Relaxed structures from a DFT study of the gas-phase abstraction IrF6 + H → IrF5 + HF

They can include metastable forms and fragments. Learned potentials proposed many of the starting structures.

The products' complex (6 F, 1 H and 1 Ir atoms, triplet), relaxed in ωB97X-D3(BJ):
8
pbc="F F F"
Ir 0.217 -0.274 -0.197
F 1.754 -1.042 0.548
F 1.198 1.142 -0.822
F 0.533 -1.318 -1.669
F -0.362 1.035 1.397
F -0.841 -1.521 0.629
F -1.367 0.597 -0.827
H -1.132 1.38 0.943
